Relaxed structures from a DFT study of gaseous Sb(OEt)3; name: triethoxoantimony

They can include metastable forms and fragments. An ion may have rearranged or come apart. Learned potentials proposed many of the starting structures.

The neutral form of Sb(OEt)3 (6 C, 15 H, 3 O and 1 Sb atoms, singlet), relaxed in ωB97X-D3(BJ):
25
pbc="F F F"
Sb 0.109 0.821 1.971
C -0.289 -3.287 0.898
C -0.571 -1.8 0.765
O -0.025 -1.117 1.888
H 0.796 -3.472 0.93
H -0.732 -3.681 1.825
H -0.712 -3.84 0.044
H -0.132 -1.411 -0.172
H -1.661 -1.62 0.714
C -1.861 2.701 -0.704
C -2.006 1.323 -0.081
O -1.623 1.34 1.294
H -2.218 2.693 -1.747
H -0.804 3.009 -0.703
H -2.447 3.444 -0.141
H -3.059 0.99 -0.113
H -1.407 0.594 -0.649
C 2.496 0.386 -1.502
C 2.226 0.409 -0.007
O 0.973 1.039 0.23
H 2.508 1.41 -1.905
H 1.71 -0.18 -2.025
H 3.469 -0.086 -1.715
H 2.224 -0.624 0.391
H 3.034 0.957 0.515

The cation of Sb(OEt)3 (6 C, 15 H, 3 O and 1 Sb atoms, charge +1, doublet), relaxed in ωB97X-D3(BJ):
25
pbc="F F F"
Sb 0.281 0.791 2.083
C -0.544 -3.322 1.352
C -0.702 -1.858 1.006
O 0.187 -1.08 1.84
H 0.491 -3.655 1.185
H -0.804 -3.502 2.406
H -1.211 -3.929 0.721
H -0.447 -1.671 -0.053
H -1.738 -1.519 1.174
C -2.325 2.489 -0.683
C -1.673 1.297 -0.076
O -1.361 1.4 1.261
H -2.441 2.354 -1.769
H -1.747 3.407 -0.49
H -3.333 2.64 -0.252
H -1.92 0.284 -0.424
H 0.371 1.217 -0.487
C 2.582 0.809 -1.813
C 2.219 0.297 -0.44
O 1.138 1.125 0.133
H 2.913 1.857 -1.773
H 1.735 0.722 -2.512
H 3.406 0.201 -2.214
H 1.874 -0.747 -0.448
H 3.048 0.394 0.275

The anion of Sb(OEt)3 (6 C, 15 H, 3 O and 1 Sb atoms, charge -1, doublet), relaxed in ωB97X-D3(BJ):
25
pbc="F F F"
Sb -0.957 0.287 1.628
C 0.396 -3.887 1.515
C 0.158 -2.503 0.904
O 0.176 -1.515 1.879
H 1.366 -3.909 2.039
H -0.39 -4.117 2.254
H 0.396 -4.678 0.742
H 0.933 -2.328 0.122
H -0.811 -2.522 0.352
C -1.326 3.355 -0.82
C -2.301 2.234 -0.45
O -2.177 1.842 0.88
H -1.462 3.679 -1.869
H -0.292 2.998 -0.694
H -1.478 4.227 -0.161
H -3.34 2.593 -0.637
H -2.134 1.386 -1.147
C 1.947 0.229 -1.517
C 1.423 0.484 -0.108
O 0.022 0.466 -0.119
H 1.562 0.991 -2.214
H 1.611 -0.758 -1.873
H 3.051 0.254 -1.543
H 1.828 -0.276 0.589
H 1.798 1.47 0.248
